Relaxed surfaces of ScLaSiS (Cmcm)

Miller indices refer to the conventional cell with roughly a = 4.1 Å, b = 21.7 Å, c = 3.9 Å. A slab's termination, or an adsorbate's site, needn't be the most stable one. Unless it was free, the lattice is the bulk crystal's, which may come from another functional.

A (010) slab (2 La, 2 S, 2 Sc and 2 Si atoms), relaxed in r2SCAN:
8
Lattice="3.904 0 0 0 4.1563 0 0 0 23.4633" pbc="T T F"
S 0.976 0 7.722
La 2.928 2.078 7.953
Sc 0.976 0 10.416
Si 2.928 2.078 10.914
Si 0.976 2.078 12.549
Sc 2.928 0 13.047
La 0.976 2.078 15.51
S 2.928 0 15.742

A (010) slab with La2S2 beyond the crystal's formula (4 La, 4 S, 2 Sc and 2 Si atoms), relaxed in r2SCAN:
12
Lattice="3.904 0 0 0 4.1563 0 0 0 29.4472" pbc="T T F"
S 2.928 2.078 7.71
La 0.976 0 8.038
La 2.928 2.078 10.811
S 0.976 0 10.863
Sc 0.976 0 13.411
Si 2.928 2.078 13.923
Si 0.976 2.078 15.524
Sc 2.928 0 16.036
S 2.928 0 18.584
La 0.976 2.078 18.637
La 2.928 0 21.409
S 0.976 2.078 21.737
